Relaxed crystal structures

FeCu2Al4 (I4/mmm), relaxed in r2SCAN:
{"group": "I4/mmm", "cell": {"a": 4.089, "c": 11.66}, "sites": [["Fe", "2a", 0, 0, 0], ["Cu", "4e", 0, 0, 0.2423], ["Al", "8g", 0, 0.5, 0.1155]]}
